Relaxed surfaces of CuLi2SeS2Cs3 (Pmmn)

Miller indices refer to the conventional cell with roughly a = 13.3 Å, b = 4.4 Å, c = 7.9 Å. A slab's termination, or an adsorbate's site, needn't be the most stable one. Unless it was free, the lattice is the bulk crystal's, which may come from another functional.

A (001) slab (12 Cs, 4 Cu, 8 Li, 8 S and 4 Se atoms), relaxed in r2SCAN+rVV10:
36
Lattice="4.4341 0 0 0 13.1877 0 0 0 29.7651" pbc="T T F"
Cs 1.109 0.998 8.192
Cs 1.109 5.596 8.192
Cs 1.109 9.891 8.228
Se 3.326 3.297 9.554
S 3.326 7.781 9.749
S 3.326 12.001 9.749
Li 3.326 1.091 10.923
Li 3.326 5.503 10.923
Li 1.109 7.682 10.922
Cu 3.326 9.891 10.868
Li 1.109 12.1 10.922
Cu 1.109 3.297 10.954
S 1.109 1.179 12.104
S 1.109 5.415 12.104
Se 1.109 9.891 12.285
Cs 3.326 3.297 13.604
Cs 3.326 7.609 13.623
Cs 3.326 12.173 13.623
Cs 1.109 1.015 16.143
Cs 1.109 5.579 16.143
Cs 1.109 9.891 16.161
Se 3.326 3.297 17.48
S 3.326 7.773 17.661
S 3.326 12.009 17.661
Li 3.326 1.088 18.843
Li 3.326 5.506 18.843
Li 1.109 7.685 18.842
Cu 3.326 9.891 18.811
Li 1.109 12.097 18.842
Cu 1.109 3.297 18.897
S 1.109 1.187 20.016
S 1.109 5.407 20.016
Se 1.109 9.891 20.211
Cs 3.326 3.297 21.537
Cs 3.326 7.591 21.573
Cs 3.326 12.19 21.573

A (100) slab (6 Cs, 2 Cu, 4 Li, 4 S and 2 Se atoms), relaxed in r2SCAN+rVV10:
18
Lattice="4.4341 0 0 0 7.9621 0 0 0 27.5184" pbc="T T F"
Cs 3.326 2.323 7.901
S 3.326 6.767 8.454
Li 1.109 7.529 8.673
Se 1.109 1.415 10.406
Cs 1.109 5.078 10.491
Cu 3.326 7.783 10.531
S 3.326 6.763 12.616
Li 1.109 7.937 12.622
Cs 3.326 2.684 12.746
Cs 1.109 5.278 14.772
Li 3.326 0.025 14.896
S 1.109 1.199 14.902
Cu 1.109 0.179 16.988
Cs 3.326 2.884 17.027
Se 3.326 6.547 17.112
Li 3.326 0.433 18.845
S 1.109 1.195 19.065
Cs 1.109 5.639 19.617

A (001) slab (18 Cs, 6 Cu, 12 Li, 12 S and 6 Se atoms), relaxed in r2SCAN+rVV10 with the first 18 atoms held:
54
Lattice="4.4341 0 0 0 13.1877 0 0 0 37.7272" pbc="T T F"
Cs 1.109 1.025 16.152
Cs 1.109 5.569 16.152
Cs 1.109 9.891 16.165
Se 3.326 3.297 17.498
S 3.326 7.756 17.646
S 3.326 12.026 17.646
Li 1.109 7.682 18.848
Cu 3.326 9.891 18.798
Li 1.109 12.099 18.848
Li 3.326 1.088 18.88
Cu 1.109 3.297 18.929
Li 3.326 5.506 18.88
S 1.109 1.162 20.081
S 1.109 5.432 20.081
Se 1.109 9.891 20.23
Cs 3.326 3.297 21.562
Cs 3.326 7.618 21.575
Cs 3.326 12.163 21.575
Cs 1.109 0.998 8.192
Cs 1.109 5.596 8.192
Cs 1.109 9.891 8.228
Se 3.326 3.297 9.554
S 3.326 7.781 9.749
S 3.326 12.001 9.749
Li 3.326 1.091 10.923
Li 3.326 5.503 10.923
Li 1.109 7.682 10.922
Cu 3.326 9.891 10.868
Li 1.109 12.1 10.922
Cu 1.109 3.297 10.954
S 1.109 1.179 12.104
S 1.109 5.415 12.104
Se 1.109 9.891 12.285
Cs 3.326 3.297 13.604
Cs 3.326 7.609 13.623
Cs 3.326 12.173 13.623
Cs 1.109 1.015 24.105
Cs 1.109 5.579 24.105
Cs 1.109 9.891 24.124
Se 3.326 3.297 25.442
S 3.326 7.773 25.623
S 3.326 12.009 25.623
Li 3.326 1.088 26.805
Li 3.326 5.506 26.805
Li 1.109 7.685 26.804
Cu 3.326 9.891 26.773
Li 1.109 12.097 26.804
Cu 1.109 3.297 26.859
S 1.109 1.187 27.978
S 1.109 5.407 27.978
Se 1.109 9.891 28.173
Cs 3.326 3.297 29.499
Cs 3.326 7.591 29.535
Cs 3.326 12.19 29.535
